Relaxed point defects in HgW7N28Si14 (P-6)

Each is one defect in a periodic cell, named by the atoms that it adds and removes. Nearby atoms may have rearranged, and its site needn't be the most stable one. Unless it was free, the lattice is the bulk crystal's, which may come from another functional.

Hg in place of one N atom (Hg4N83Si42W21, charge +1), loosely relaxed in r2SCAN+rVV10:
150
Lattice="0 0 13.0496 11.4785 6.6271 0 0 13.2543 0" pbc="T T T"
N 0.552 1.582 1.228
N 2.751 3.454 1.217
N 0.007 4.418 1.239
N 7.647 4.417 1.239
N 4.918 5.363 1.227
N 2.188 6.308 1.24
N 9.839 6.314 1.238
N 7.106 7.26 1.235
N 4.374 8.208 1.238
N 1.642 9.155 1.244
N 9.293 9.154 1.236
N 6.56 10.102 1.236
N 3.826 11.054 1.24
N 1.095 11.998 1.241
N 8.746 11.994 1.238
N 6.009 12.944 1.227
N 3.289 13.919 1.226
N 10.932 13.885 1.244
N 8.194 14.836 1.24
N 5.439 15.779 1.22
N 10.383 16.729 1.244
Si 2.732 3.48 2.92
Si 3.27 13.866 2.932
Si 5.477 15.79 2.924
Si 0.541 1.578 2.957
Si 0.003 4.423 2.973
Si 4.922 5.375 2.957
Si 2.181 6.313 2.973
Si 9.838 6.312 2.972
Si 7.108 7.262 2.97
Si 4.372 8.209 2.973
Si 1.639 9.149 2.98
Si 9.292 9.155 2.97
Si 6.56 10.098 2.97
Si 3.821 11.042 2.973
Si 1.092 11.985 2.975
Si 8.749 11.993 2.972
Si 6.016 12.937 2.957
Si 10.929 13.888 2.98
Si 8.2 14.839 2.974
Si 10.387 16.726 2.98
Si 7.658 17.673 2.972
N 1.115 3.146 3.459
N 5.998 4.098 3.461
N 3.287 5.033 3.458
N 0.547 5.996 3.473
N 8.196 5.996 3.467
N 5.466 6.944 3.459
N 2.735 7.885 3.47
N 10.388 7.892 3.458
N 0 8.837 3.474
N 7.653 8.839 3.465
N 4.918 9.789 3.468
N 2.187 10.731 3.474
N 9.845 10.73 3.468
N 7.105 11.68 3.457
N 4.373 12.641 3.46
N 1.648 13.582 3.461
N 9.285 13.573 3.471
N 6.536 14.524 3.458
N 8.743 16.412 3.473
N 10.934 18.308 3.471
Hg 3.822 15.315 6.058
Hg 0.745 1.569 6.53
Hg 4.753 5.041 6.53
Hg 6 13.063 6.529
N 3.826 2.211 9.537
N 1.092 3.159 9.549
N 8.198 5.998 9.55
N 5.466 6.949 9.55
N 7.652 8.839 9.548
N 4.919 9.787 9.55
N 9.839 10.732 9.55
N 4.373 12.625 9.549
N 6.014 4.106 9.55
N 3.277 5.054 9.551
N 0.546 6 9.552
N 2.732 7.893 9.553
N 10.382 7.89 9.552
N 0 8.839 9.555
N 2.185 10.731 9.552
N 7.109 11.677 9.553
N 1.639 13.57 9.552
N 9.293 13.572 9.553
N 6.561 14.52 9.551
N 8.747 16.412 9.552
N 10.931 18.305 9.554
Si 0.543 1.579 10.035
Si 2.731 3.476 10.033
Si 7.655 4.421 10.04
Si 4.92 5.372 10.035
Si 2.184 6.317 10.042
Si 9.837 6.313 10.041
Si 7.107 7.262 10.039
Si 4.372 8.21 10.04
Si 1.639 9.154 10.045
Si 9.29 9.155 10.039
Si 6.559 10.099 10.04
Si 3.825 11.046 10.04
Si 11.477 11.05 10.039
Si 1.092 11.991 10.043
Si 8.748 11.994 10.042
Si 6.015 12.939 10.036
Si 3.279 13.885 10.035
Si 10.932 13.889 10.045
Si 8.202 14.835 10.042
Si 5.468 15.782 10.033
Si 10.386 16.727 10.045
N 0.543 1.579 11.773
N 2.731 3.476 11.766
N 0.001 4.423 11.777
N 7.655 4.419 11.778
N 4.921 5.373 11.772
N 2.184 6.317 11.78
N 9.838 6.312 11.779
N 7.106 7.262 11.777
N 4.372 8.21 11.778
N 1.64 9.156 11.784
N 9.292 9.154 11.777
N 6.561 10.101 11.777
N 3.824 11.049 11.779
N 1.093 11.991 11.781
N 8.747 11.995 11.779
N 6.014 12.938 11.774
N 3.279 13.884 11.769
N 10.933 13.887 11.784
N 8.202 14.835 11.78
N 5.469 15.782 11.767
N 10.385 16.727 11.784
W 2.185 1.895 13.01
W 4.374 3.792 13.009
W 1.638 4.737 13.026
W 6.562 5.684 13.028
W 3.825 6.632 13.03
W 11.477 6.628 13.031
W 1.093 7.579 13.039
W 8.745 7.577 13.032
W 6.013 8.526 13.031
W 3.282 9.471 13.036
W 10.93 9.472 13.029
W 0.545 10.415 13.039
W 8.201 10.415 13.032
W 5.465 11.358 13.03
W 2.73 12.307 13.031
W 10.384 12.306 13.036
W 7.653 13.257 13.03
W 4.922 14.203 13.011
W 9.842 15.148 13.039
W 7.108 16.096 13.028
W 9.291 17.992 13.036

Hg in place of one N atom (Hg4N83Si42W21, charge +3), loosely relaxed in r2SCAN+rVV10:
150
Lattice="0 0 13.0496 11.4785 6.6271 0 0 13.2543 0" pbc="T T T"
N 4.916 5.356 1.234
N 2.181 6.294 1.231
N 7.114 7.25 1.231
N 4.372 8.196 1.231
N 1.64 9.146 1.234
N 6.558 10.085 1.233
N 3.819 11.042 1.233
N 8.749 11.975 1.239
N 6.009 12.925 1.235
N 10.935 13.877 1.236
N 8.198 14.823 1.236
N 5.456 15.767 1.241
N 10.385 16.725 1.241
N 7.649 17.665 1.238
N 2.703 3.439 1.254
N 0.007 4.375 1.255
N 9.862 6.324 1.254
N 9.322 9.13 1.254
N 1.086 12.015 1.254
N 3.246 13.884 1.255
Hg 0.546 1.568 1.861
Si 2.751 3.46 3.01
Si 4.922 5.356 2.973
Si 2.185 6.305 2.97
Si 9.831 6.281 3.009
Si 7.1 7.247 2.969
Si 4.371 8.196 2.969
Si 1.636 9.137 2.973
Si 9.277 9.158 3.009
Si 6.551 10.089 2.973
Si 3.827 11.03 2.972
Si 11.46 11.049 3.012
Si 1.082 11.962 3.008
Si 8.735 11.99 2.98
Si 6.013 12.928 2.975
Si 3.298 13.88 3.01
Si 10.929 13.879 2.976
Si 8.197 14.823 2.978
Si 5.475 15.771 2.981
Si 10.378 16.704 2.983
Si 7.648 17.658 2.979
N 6.009 4.094 3.467
N 3.275 5.039 3.46
N 0.547 5.985 3.47
N 8.195 5.987 3.469
N 5.465 6.933 3.452
N 2.73 7.879 3.451
N 0 8.825 3.467
N 7.648 8.823 3.467
N 4.916 9.772 3.461
N 2.186 10.719 3.468
N 9.833 10.721 3.498
N 7.101 11.663 3.458
N 4.369 12.61 3.469
N 9.292 13.56 3.459
N 6.556 14.505 3.46
N 3.827 15.452 3.498
N 8.742 16.4 3.469
N 10.929 18.29 3.498
N 1.086 3.131 3.645
N 10.392 7.88 3.636
N 1.63 13.568 3.639
Si 0.541 1.562 4.406
Hg 3.825 6.637 6.508
Hg 7.656 13.243 6.513
Hg 0.458 1.465 6.92
N 1.088 3.14 9.5
N 3.277 5.045 9.545
N 0.547 5.993 9.538
N 8.191 5.985 9.535
N 10.398 7.881 9.482
N 7.646 8.823 9.535
N 2.189 10.718 9.535
N 9.836 10.723 9.526
N 4.376 12.608 9.534
N 1.63 13.569 9.488
N 3.826 15.454 9.527
N 10.93 18.292 9.523
N 6.008 4.093 9.553
N 5.464 6.933 9.561
N 2.731 7.882 9.561
N 4.918 9.771 9.553
N 7.105 11.664 9.561
N 9.292 13.561 9.563
N 6.556 14.507 9.562
N 11.477 15.456 9.553
N 8.742 16.4 9.553
Si 0.548 1.572 10.045
Si 2.744 3.47 10.007
Si 4.919 5.357 10.039
Si 2.185 6.307 10.039
Si 9.826 6.288 10.002
Si 7.1 7.247 10.037
Si 4.371 8.196 10.041
Si 1.638 9.141 10.037
Si 9.276 9.152 10.001
Si 6.554 10.087 10.037
Si 3.828 11.032 10.034
Si 11.472 11.052 10.006
Si 1.092 11.967 10.003
Si 8.741 11.988 10.039
Si 6.014 12.928 10.038
Si 3.295 13.873 10.002
Si 10.931 13.881 10.039
Si 8.197 14.823 10.043
Si 5.469 15.771 10.039
Si 10.38 16.71 10.035
Si 7.647 17.659 10.035
N 2.736 3.463 11.749
N 9.834 6.302 11.743
N 9.289 9.139 11.743
N 11.475 11.041 11.748
N 1.094 11.979 11.745
N 3.281 13.872 11.744
N 0.544 1.566 11.751
N 4.916 5.353 11.781
N 2.182 6.296 11.782
N 7.114 7.249 11.78
N 4.371 8.196 11.781
N 1.638 9.147 11.78
N 6.56 10.086 11.779
N 3.82 11.042 11.778
N 8.748 11.977 11.784
N 6.009 12.927 11.782
N 10.932 13.877 11.783
N 8.198 14.823 11.786
N 5.458 15.768 11.784
N 10.384 16.723 11.781
N 7.649 17.663 11.78
W 2.233 1.891 12.956
W 4.372 3.78 13.037
W 1.635 4.716 13.034
W 6.558 5.671 13.031
W 3.825 6.618 13.03
W 1.092 7.567 13.031
W 8.754 7.565 13.032
W 6.011 8.51 13.029
W 3.278 9.458 13.03
W 10.899 9.492 12.955
W 0.547 10.402 13.034
W 8.195 10.4 13.034
W 5.463 11.347 13.03
W 2.725 12.304 13.032
W 10.386 12.302 13.037
W 7.651 13.243 13.034
W 4.919 14.186 13.036
W 9.839 15.142 13.035
W 7.102 16.085 13.034
W 9.284 17.979 13.034
W 11.46 19.825 12.955

Hg in place of one N atom (Hg4N83Si42W21, charge -1), loosely relaxed in r2SCAN+rVV10:
150
Lattice="0 0 13.0496 11.4785 6.6271 0 0 13.2543 0" pbc="T T T"
W 0.007 0.013 0.002
W 3.289 9.484 0.003
W 0.563 10.434 0
W 2.746 12.34 0.017
N 0.545 1.594 1.25
N 2.715 3.483 1.227
N 4.918 5.354 1.245
N 2.192 6.313 1.247
N 7.104 7.256 1.25
N 9.286 9.159 1.247
N 6.561 10.101 1.248
N 11.463 11.066 1.236
N 8.746 12.007 1.238
N 6.022 12.956 1.243
N 10.945 13.9 1.238
N 8.225 14.842 1.231
N 5.488 15.777 1.225
N 10.4 16.737 1.245
N 7.654 17.668 1.246
N 9.837 6.315 1.251
N 4.378 8.208 1.252
N 1.652 9.163 1.253
N 3.836 11.066 1.26
N 1.107 12.014 1.262
N 3.307 13.959 1.259
Si 0.54 1.574 2.999
Si 2.608 3.325 2.98
Si 4.894 5.281 2.983
Si 2.194 6.265 2.984
Si 9.829 6.299 2.988
Si 7.087 7.227 2.987
Si 4.371 8.188 2.99
Si 9.272 9.143 2.985
Si 1.66 9.158 2.99
Si 6.547 10.088 2.986
Si 3.831 11.1 3.006
Si 11.415 11.067 2.972
Si 1.137 12.043 3.007
Si 8.725 11.997 2.975
Si 6.004 12.944 2.992
Si 10.961 13.89 2.973
Si 3.399 14.234 3.035
Si 8.269 14.819 2.966
Si 5.475 15.587 2.98
Si 10.411 16.743 2.982
Si 7.63 17.629 2.984
N 0.947 3.184 3.489
N 5.986 4.009 3.463
N 3.251 4.957 3.46
N 0.546 5.993 3.469
N 8.181 5.963 3.476
N 5.445 6.891 3.47
N 2.733 7.863 3.477
N 10.358 7.877 3.472
N 0.017 8.843 3.473
N 7.631 8.812 3.476
N 4.909 9.78 3.477
N 2.196 10.738 3.487
N 9.788 10.732 3.472
N 7.097 11.661 3.465
N 4.367 12.675 3.485
N 1.678 13.615 3.489
N 9.339 13.554 3.464
N 6.697 14.455 3.484
N 8.775 16.406 3.467
N 10.952 18.318 3.478
Hg 3.72 15.161 5.903
Hg 0.636 1.642 6.517
Hg 4.544 4.879 6.522
Hg 5.893 12.918 6.512
N 3.831 2.222 9.547
N 9.3 13.58 9.549
N 1.097 3.168 9.559
N 6.021 4.116 9.555
N 3.283 5.062 9.562
N 0.553 6.007 9.551
N 8.205 6.009 9.557
N 5.47 6.956 9.56
N 2.737 7.904 9.559
N 10.386 7.901 9.563
N 7.654 8.847 9.557
N 0.009 8.851 9.556
N 4.92 9.798 9.564
N 2.192 10.745 9.566
N 9.842 10.738 9.551
N 7.111 11.684 9.56
N 4.375 12.636 9.566
N 1.645 13.583 9.566
N 6.567 14.529 9.554
N 8.756 16.424 9.553
N 10.941 18.319 9.562
Si 8.751 12.002 10.049
Si 10.94 13.898 10.048
Si 8.209 14.844 10.048
Si 5.473 15.791 10.049
Si 0.548 1.59 10.059
Si 2.736 3.484 10.054
Si 0.002 4.43 10.051
Si 7.661 4.43 10.053
Si 4.925 5.377 10.055
Si 2.19 6.326 10.055
Si 9.844 6.324 10.06
Si 7.11 7.269 10.057
Si 4.377 8.219 10.06
Si 1.647 9.167 10.061
Si 9.293 9.163 10.056
Si 6.562 10.109 10.059
Si 3.83 11.06 10.069
Si 1.101 12.007 10.068
Si 6.019 12.949 10.054
Si 3.284 13.899 10.061
Si 10.395 16.74 10.056
N 0.543 1.588 11.788
N 2.733 3.486 11.779
N 7.661 4.429 11.783
N 4.923 5.371 11.785
N 2.193 6.325 11.784
N 9.844 6.321 11.791
N 7.108 7.264 11.788
N 4.376 8.216 11.791
N 1.653 9.169 11.792
N 9.289 9.16 11.787
N 6.559 10.106 11.789
N 3.83 11.067 11.8
N 11.475 11.057 11.78
N 1.108 12.012 11.8
N 8.75 12.001 11.779
N 6.02 12.946 11.783
N 3.285 13.903 11.787
N 10.945 13.901 11.778
N 8.213 14.843 11.777
N 5.474 15.793 11.774
N 10.402 16.743 11.786
W 2.19 1.91 13.034
W 4.374 3.79 13.037
W 1.637 4.748 13.033
W 6.561 5.682 13.043
W 3.832 6.631 13.044
W 1.104 7.585 13.041
W 8.746 7.579 13.045
W 6.015 8.525 13.045
W 10.928 9.476 13.041
W 8.197 10.424 13.041
W 5.472 11.375 13.048
W 10.388 12.325 13.031
W 7.66 13.264 13.033
W 4.927 14.22 13.03
W 9.854 15.161 13.032
W 7.116 16.103 13.03
W 9.299 17.997 13.043

Hg in place of one N atom (Hg4N83Si42W21, charge -3), loosely relaxed in r2SCAN+rVV10:
150
Lattice="0 0 13.0496 11.4785 6.6271 0 0 13.2543 0" pbc="T T T"
W 2.197 1.896 0.002
W 4.369 3.777 0.001
W 1.646 4.724 0.007
W 6.557 5.676 0.001
W 10.936 9.47 0.002
W 5.463 11.367 0.001
W 2.74 12.32 0.005
W 4.912 14.21 0.002
W 7.093 16.096 0.006
N 2.178 6.319 1.241
N 9.848 6.313 1.241
N 7.109 7.259 1.248
N 4.369 8.199 1.242
N 1.635 9.148 1.231
N 9.291 9.157 1.249
N 6.557 10.098 1.249
N 3.822 11.033 1.248
N 11.468 11.057 1.248
N 1.093 11.983 1.24
N 8.741 12.001 1.242
N 10.93 13.894 1.232
N 8.209 14.838 1.24
N 10.393 16.725 1.232
N 7.666 17.677 1.247
N 0.558 1.584 1.253
N 2.74 3.464 1.258
N 4.917 5.353 1.253
N 6.003 12.949 1.254
N 3.284 13.896 1.258
N 5.457 15.779 1.256
Si 0.622 1.601 3.016
Si 7.657 4.42 2.994
Si 4.899 5.286 3.016
Si 2.183 6.302 2.983
Si 9.86 6.328 2.981
Si 7.102 7.249 2.99
Si 4.374 8.178 2.982
Si 1.639 9.151 2.968
Si 9.302 9.156 2.991
Si 6.55 10.108 2.991
Si 3.824 11.041 2.995
Si 11.475 11.049 2.996
Si 1.103 11.996 2.982
Si 8.719 12.005 2.982
Si 5.952 12.999 3.017
Si 10.931 13.886 2.968
Si 8.192 14.841 2.983
Si 10.387 16.727 2.967
Si 2.875 3.309 3.1
Si 3.35 14.087 3.102
Si 5.257 15.743 3.097
N 1.044 3.197 3.507
N 6.074 4.123 3.506
N 3.251 5.098 3.495
N 0.533 6.014 3.467
N 8.227 6.012 3.471
N 5.466 6.922 3.463
N 2.723 7.899 3.458
N 10.401 7.901 3.463
N 0 8.837 3.458
N 7.651 8.837 3.476
N 4.917 9.752 3.472
N 2.176 10.71 3.465
N 9.81 10.748 3.472
N 7.085 11.689 3.463
N 4.358 12.561 3.508
N 1.61 13.522 3.492
N 9.305 13.574 3.457
N 6.615 14.521 3.496
N 8.768 16.414 3.466
N 10.929 18.292 3.457
Hg 3.826 2.209 5.617
Hg 0.196 0.116 6.449
Hg 3.83 6.38 6.451
Hg 7.472 13.359 6.451
N 0.547 5.997 9.55
N 0 8.838 9.542
N 8.744 16.412 9.549
N 3.826 2.211 9.558
N 1.092 3.158 9.554
N 6.013 4.105 9.553
N 3.28 5.048 9.563
N 8.2 5.998 9.556
N 5.47 6.943 9.562
N 2.733 7.889 9.556
N 10.384 7.895 9.561
N 7.652 8.838 9.559
N 4.918 9.783 9.556
N 2.187 10.732 9.55
N 9.838 10.733 9.556
N 7.103 11.675 9.562
N 4.372 12.624 9.554
N 1.641 13.574 9.562
N 9.29 13.572 9.556
N 6.556 14.518 9.562
N 10.933 18.306 9.557
Si 0.548 1.582 10.065
Si 2.733 3.47 10.064
Si 0.001 4.419 10.062
Si 7.651 4.419 10.061
Si 4.92 5.364 10.065
Si 2.187 6.31 10.06
Si 9.84 6.315 10.06
Si 7.107 7.259 10.065
Si 4.373 8.204 10.06
Si 1.64 9.153 10.051
Si 9.292 9.156 10.064
Si 6.557 10.099 10.065
Si 3.826 11.048 10.062
Si 1.096 11.996 10.06
Si 8.743 11.994 10.059
Si 6.01 12.941 10.065
Si 3.281 13.888 10.064
Si 10.932 13.887 10.051
Si 8.195 14.835 10.06
Si 5.464 15.782 10.063
Si 10.385 16.728 10.051
N 0.547 1.584 11.788
N 2.731 3.471 11.785
N 0.002 4.418 11.787
N 7.651 4.419 11.786
N 4.922 5.364 11.788
N 2.187 6.305 11.784
N 9.842 6.317 11.785
N 7.109 7.258 11.79
N 4.374 8.201 11.785
N 1.64 9.15 11.774
N 9.292 9.156 11.789
N 6.557 10.099 11.79
N 3.827 11.049 11.787
N 1.1 11.998 11.784
N 8.741 11.995 11.784
N 6.009 12.939 11.788
N 3.282 13.887 11.785
N 10.929 13.888 11.774
N 8.192 14.838 11.784
N 5.465 15.782 11.785
N 10.387 16.729 11.774
W 0.01 0.008 13.044
W 3.827 6.617 13.046
W 1.09 7.568 13.028
W 8.749 7.576 13.046
W 6.011 8.518 13.045
W 3.278 9.466 13.036
W 0.552 10.415 13.029
W 8.198 10.419 13.046
W 10.385 12.312 13.036
W 7.643 13.26 13.045
W 9.836 15.154 13.028
W 9.295 17.988 13.037

Hg in place of one N atom (Hg4N83Si42W21, charge +2, atomic moments summing to 0.6 μB), loosely relaxed in r2SCAN+rVV10:
150
Lattice="0 0 13.0496 11.4785 6.6271 0 0 13.2543 0" pbc="T T T"
N 2.712 3.439 1.245
N 0 4.381 1.247
N 4.918 5.356 1.234
N 2.181 6.29 1.23
N 9.86 6.316 1.248
N 7.116 7.25 1.231
N 4.371 8.195 1.231
N 1.638 9.141 1.234
N 9.317 9.136 1.247
N 6.555 10.086 1.235
N 3.816 11.043 1.232
N 1.082 12.007 1.246
N 8.747 11.978 1.242
N 6.009 12.926 1.237
N 3.253 13.888 1.247
N 10.934 13.876 1.237
N 8.197 14.823 1.239
N 5.458 15.769 1.242
N 10.384 16.719 1.244
N 7.648 17.664 1.239
Hg 0.544 1.567 1.882
Si 2.743 3.461 2.997
Si 4.922 5.357 2.97
Si 2.185 6.303 2.967
Si 9.834 6.29 3.001
Si 7.103 7.248 2.967
Si 4.371 8.195 2.967
Si 1.636 9.137 2.971
Si 9.283 9.152 3
Si 6.551 10.089 2.971
Si 3.825 11.032 2.97
Si 11.467 11.044 3
Si 1.085 11.97 2.999
Si 8.738 11.987 2.979
Si 6.013 12.928 2.974
Si 3.289 13.878 3
Si 10.929 13.878 2.974
Si 8.197 14.823 2.977
Si 5.47 15.771 2.98
Si 10.38 16.708 2.982
Si 7.648 17.659 2.977
N 6.009 4.094 3.468
N 3.278 5.038 3.454
N 0.546 5.986 3.464
N 8.196 5.987 3.465
N 5.466 6.934 3.451
N 2.73 7.878 3.45
N -0.001 8.826 3.467
N 7.648 8.826 3.463
N 4.914 9.772 3.46
N 2.184 10.718 3.463
N 9.836 10.72 3.489
N 7.102 11.663 3.459
N 4.37 12.611 3.465
N 9.292 13.56 3.46
N 6.555 14.506 3.46
N 3.824 15.452 3.489
N 8.742 16.4 3.47
N 10.929 18.293 3.489
N 1.091 3.145 3.601
N 10.384 7.88 3.602
N 1.637 13.56 3.601
Si 0.545 1.569 4.438
Hg 3.825 6.633 6.502
Hg 7.656 13.24 6.51
Hg 0.524 1.536 6.96
N 1.094 3.156 9.532
N 3.28 5.045 9.545
N 0.546 5.995 9.538
N 8.188 5.982 9.538
N 10.37 7.877 9.536
N 7.641 8.825 9.538
N 2.188 10.712 9.538
N 9.835 10.721 9.533
N 4.378 12.606 9.538
N 1.645 13.55 9.535
N 3.826 15.452 9.533
N 10.928 18.292 9.533
N 6.007 4.091 9.553
N 5.464 6.933 9.56
N 2.731 7.88 9.56
N 4.916 9.771 9.553
N 7.105 11.663 9.561
N 9.291 13.561 9.562
N 6.556 14.506 9.561
N 11.476 15.455 9.553
N 8.742 16.399 9.554
Si 0.544 1.567 10.011
Si 2.741 3.468 10.011
Si 4.92 5.356 10.04
Si 2.185 6.304 10.038
Si 9.824 6.291 10.011
Si 7.101 7.247 10.038
Si 4.371 8.195 10.042
Si 1.637 9.139 10.039
Si 9.275 9.147 10.012
Si 6.553 10.087 10.039
Si 3.826 11.032 10.035
Si 11.474 11.049 10.01
Si 1.094 11.967 10.011
Si 8.742 11.985 10.041
Si 6.014 12.927 10.041
Si 3.292 13.869 10.011
Si 10.93 13.88 10.04
Si 8.197 14.823 10.045
Si 5.466 15.769 10.04
Si 10.38 16.712 10.038
Si 7.646 17.659 10.038
N 0.544 1.567 11.738
N 2.746 3.467 11.75
N 11.469 11.051 11.75
N 1.09 11.965 11.75
N 4.918 5.354 11.78
N 2.181 6.293 11.78
N 9.826 6.287 11.75
N 7.113 7.249 11.78
N 4.371 8.195 11.781
N 1.637 9.142 11.78
N 9.276 9.151 11.751
N 6.557 10.088 11.78
N 3.819 11.041 11.778
N 8.745 11.981 11.783
N 6.011 12.928 11.782
N 3.295 13.873 11.75
N 10.931 13.877 11.781
N 8.197 14.823 11.785
N 5.462 15.768 11.782
N 10.382 16.717 11.781
N 7.649 17.661 11.78
W 2.233 1.892 12.947
W 10.898 9.495 12.948
W 11.459 19.823 12.948
W 4.373 3.779 13.036
W 1.633 4.711 13.03
W 6.558 5.67 13.032
W 3.824 6.616 13.03
W 1.092 7.562 13.031
W 8.757 7.566 13.031
W 6.011 8.51 13.03
W 3.277 9.457 13.03
W 0.545 10.4 13.037
W 8.193 10.405 13.037
W 5.462 11.35 13.031
W 2.722 12.306 13.031
W 10.384 12.302 13.038
W 7.652 13.243 13.036
W 4.92 14.189 13.038
W 9.837 15.139 13.036
W 7.102 16.084 13.036
W 9.286 17.975 13.038

Hg in place of one N atom (Hg4N83Si42W21, charge -2, atomic moments summing to 0.5 μB), loosely relaxed in r2SCAN+rVV10:
150
Lattice="0 0 13.0496 11.4785 6.6271 0 0 13.2543 0" pbc="T T T"
W 0.003 0.008 -0.001
W 5.467 11.367 -0.001
W 2.74 12.322 0.013
N 2.726 3.474 1.245
N 4.917 5.357 1.247
N 2.182 6.316 1.242
N 9.84 6.31 1.247
N 7.107 7.256 1.248
N 4.372 8.202 1.247
N 1.642 9.152 1.243
N 9.288 9.156 1.248
N 6.558 10.097 1.248
N 11.465 11.059 1.24
N 8.742 12 1.242
N 6.012 12.948 1.248
N 10.936 13.892 1.234
N 8.218 14.836 1.236
N 5.472 15.777 1.243
N 10.394 16.729 1.239
N 7.66 17.673 1.244
N 0.548 1.585 1.25
N 3.829 11.044 1.253
N 1.095 11.993 1.25
N 3.291 13.919 1.261
Si 0.576 1.582 3.005
Si 2.747 3.314 3.047
Si 4.899 5.296 2.997
Si 2.189 6.283 2.982
Si 9.843 6.31 2.986
Si 7.096 7.239 2.988
Si 4.371 8.183 2.986
Si 9.288 9.148 2.988
Si 1.647 9.15 2.98
Si 6.549 10.096 2.988
Si 3.826 11.062 2.997
Si 11.449 11.055 2.979
Si 1.115 12.012 2.994
Si 8.723 11.999 2.98
Si 5.982 12.966 3.003
Si 10.944 13.885 2.97
Si 8.226 14.828 2.975
Si 5.357 15.66 3.046
Si 10.396 16.732 2.976
Si 7.641 17.651 2.986
Si 3.368 14.131 3.065
N 1.003 3.187 3.487
N 6.028 4.073 3.475
N 3.255 5.035 3.474
N 0.54 6.001 3.466
N 8.202 5.985 3.473
N 5.458 6.912 3.467
N 2.727 7.88 3.47
N 10.378 7.886 3.47
N 0.006 8.836 3.466
N 7.643 8.824 3.476
N 4.913 9.764 3.474
N 2.184 10.72 3.475
N 9.804 10.738 3.471
N 7.092 11.672 3.467
N 4.361 12.608 3.489
N 1.64 13.56 3.487
N 9.319 13.562 3.463
N 6.649 14.488 3.486
N 8.768 16.409 3.466
N 10.937 18.301 3.471
Hg 3.838 2.233 5.628
Hg 0.898 1.646 6.513
Hg 4.761 5.058 6.512
Hg 5.742 13.17 6.51
N 0.003 8.841 9.549
N 3.827 2.212 9.556
N 1.094 3.162 9.564
N 6.016 4.105 9.562
N 3.279 5.052 9.563
N 0.548 5.999 9.551
N 8.201 6 9.557
N 5.468 6.948 9.562
N 2.735 7.892 9.554
N 10.384 7.894 9.56
N 7.652 8.84 9.558
N 4.918 9.788 9.561
N 2.188 10.736 9.558
N 9.839 10.733 9.554
N 7.106 11.678 9.559
N 4.37 12.627 9.569
N 1.643 13.574 9.568
N 9.293 13.573 9.55
N 6.561 14.522 9.563
N 8.748 16.415 9.552
N 10.936 18.311 9.557
Si 10.933 13.89 10.049
Si 0.546 1.583 10.061
Si 2.734 3.474 10.062
Si 0 4.422 10.058
Si 7.655 4.422 10.06
Si 4.921 5.368 10.06
Si 2.187 6.314 10.058
Si 9.841 6.317 10.059
Si 7.107 7.262 10.06
Si 4.374 8.209 10.06
Si 1.642 9.156 10.054
Si 9.292 9.156 10.058
Si 6.558 10.102 10.061
Si 3.826 11.051 10.067
Si 1.097 11.998 10.066
Si 8.745 11.996 10.054
Si 6.014 12.942 10.06
Si 3.281 13.891 10.068
Si 8.201 14.837 10.057
Si 5.467 15.783 10.062
Si 10.389 16.732 10.052
N 0.544 1.582 11.79
N 2.733 3.476 11.785
N 7.654 4.422 11.786
N 4.92 5.365 11.788
N 2.187 6.313 11.785
N 9.841 6.316 11.787
N 7.109 7.259 11.788
N 4.373 8.208 11.787
N 1.646 9.157 11.781
N 9.29 9.155 11.787
N 6.557 10.1 11.789
N 11.477 11.049 11.784
N 3.827 11.054 11.795
N 1.101 12 11.793
N 8.743 11.996 11.781
N 6.014 12.941 11.788
N 3.281 13.892 11.792
N 10.934 13.89 11.776
N 8.202 14.837 11.782
N 5.469 15.784 11.785
N 10.393 16.734 11.779
W 2.192 1.903 13.046
W 4.37 3.781 13.047
W 1.641 4.733 13.047
W 6.557 5.68 13.046
W 3.828 6.625 13.044
W 1.095 7.579 13.035
W 8.749 7.576 13.045
W 6.012 8.518 13.045
W 3.28 9.472 13.045
W 10.93 9.471 13.046
W 0.555 10.418 13.04
W 8.197 10.419 13.043
W 10.382 12.312 13.034
W 7.651 13.259 13.041
W 4.919 14.212 13.045
W 9.847 15.156 13.032
W 7.107 16.097 13.046
W 9.296 17.988 13.04
